Relaxed surfaces of In2GeSe (I-42d)

Miller indices refer to the conventional cell with roughly a = 6.2 Å, c = 12.7 Å. A slab's termination, or an adsorbate's site, needn't be the most stable one. Unless it was free, the lattice is the bulk crystal's, which may come from another functional.

A (110) slab (6 Ge, 12 In and 6 Se atoms), relaxed in r2SCAN+rVV10:
24
Lattice="7.5855 0 0 -2.6453 7.1093 0 0 0 25.3494" pbc="T T F"
Ge -1.208 3.32 6.698
Se 3.775 0.089 7.292
In -1.073 5.774 7.676
In 4.074 2.744 7.829
In -0.083 2.793 9.087
Se 7.535 0.038 9.36
Ge 2.343 3.642 9.527
In 2.301 6.24 9.522
Se 6.155 3.605 11.449
Ge 3.733 0.077 11.62
In 3.547 2.671 11.628
In -1.373 6.336 11.675
Ge 7.526 0.077 13.729
In -0.245 2.671 13.721
In 2.42 6.336 13.674
Se 2.363 3.605 13.9
Ge 6.136 3.642 15.823
In -1.492 6.24 15.827
Se 3.742 0.038 15.99
In 3.71 2.793 16.262
In 0.282 2.744 17.521
In 2.72 5.774 17.673
Se -0.018 0.089 18.057
Ge 2.585 3.32 18.651

A (102) slab (10 Ge, 20 In and 10 Se atoms), relaxed in r2SCAN+rVV10:
40
Lattice="6.1215 0 0 0 17.4672 0 0 0 23.2619" pbc="T T F"
Ge 3.321 6.537 6.686
Ge 3.267 10.985 6.684
Se 3.038 2.152 7.328
Se 3.029 15.317 7.282
In 2.036 8.786 7.474
In 1.918 4.584 7.718
In 1.763 12.873 7.715
In 1.703 17.43 7.99
In 4.41 10.969 9.103
In 4.291 6.612 9.189
Se 6.046 8.739 9.319
Ge 5.967 13.04 9.436
Se 6.001 4.375 9.472
In 4.571 15.219 9.488
Ge 5.87 17.463 9.635
In 4.445 2.157 9.656
Ge 2.981 6.594 11.457
Se 2.943 10.962 11.547
In 1.578 4.405 11.631
In 1.407 8.677 11.594
In 1.25 13.138 11.631
In 1.407 0.132 11.668
Se 2.943 15.315 11.715
Ge 2.981 2.216 11.805
In 4.445 6.653 13.605
Ge 5.87 8.814 13.627
Se 6.001 4.435 13.789
In 4.571 11.058 13.774
Ge 5.967 13.237 13.826
Se 6.046 0.071 13.942
In 4.291 2.197 14.073
In 4.41 15.308 14.159
In 1.703 8.847 15.272
In 1.918 4.226 15.544
In 1.763 13.404 15.546
In 2.036 0.024 15.788
Se 3.038 6.657 15.934
Se 3.029 10.96 15.98
Ge 3.321 2.273 16.575
Ge 3.267 15.292 16.577

A (211) slab (8 Ge, 16 In and 8 Se atoms), relaxed in r2SCAN+rVV10 with the first 13 atoms held:
32
Lattice="7.5855 0 0 0.1752 11.5089 0 0 0 24.585" pbc="T T F"
In 0.185 7.304 10.236
Se 1.323 2.48 10.512
In 6.341 3.339 10.963
Se 0.175 9.881 11.181
In 5.193 10.811 11.457
Ge 6.438 5.773 11.849
In 3.978 6.561 12.067
Ge 5.115 1.666 12.518
In 2.655 2.382 12.91
Se 3.968 9.067 13.186
In 1.4 9.926 13.636
Se 2.645 4.959 13.855
In 7.663 5.89 14.131
Ge 7.59 10.554 6.965
Se 6.775 8.267 7.824
In 5.475 0.557 7.982
Se 5.325 3.212 8.386
In 4.286 8.422 8.646
Ge 3.765 10.849 9.25
In 1.236 11.412 9.225
In 3.084 4.119 9.372
Ge 2.698 6.656 9.734
Ge 1.385 0.856 14.644
In 6.507 1.675 14.749
Ge 7.598 8.305 15.168
In 5.083 8.935 15.801
Se 6.656 4.119 15.86
In 3.244 1.881 16.244
In 4.074 4.77 16.317
Se 5.184 0.078 16.546
In 1.923 7.754 16.78
Ge 4.213 7.135 17.727

A (001) slab (6 Ge, 12 In and 6 Se atoms), relaxed in r2SCAN+rVV10:
24
Lattice="6.1215 0 0 0 6.1215 0 0 0 33.0275" pbc="T T F"
Ge 5.767 0.351 8.404
In 1.457 4.684 8.418
Se 3.225 2.923 8.853
In 1.34 1.435 10.265
In 4.829 4.695 10.27
Se 3.081 0.004 11.837
Ge 0.031 3.073 11.822
In 4.602 1.699 13.385
In 1.583 4.43 13.398
Se 0.031 0.005 14.924
Ge 3.095 3.061 14.986
In 1.669 1.53 16.514
In 4.523 4.591 16.514
Ge 3.095 -0.001 18.041
Se 0.031 3.056 18.104
In 4.602 1.362 19.643
In 1.583 4.752 19.63
Se 3.081 3.057 21.19
Ge 0.031 6.11 21.205
In 1.34 1.625 22.763
In 4.829 4.488 22.757
Se 3.225 0.137 24.174
Ge 5.767 2.71 24.623
In 1.457 4.498 24.61
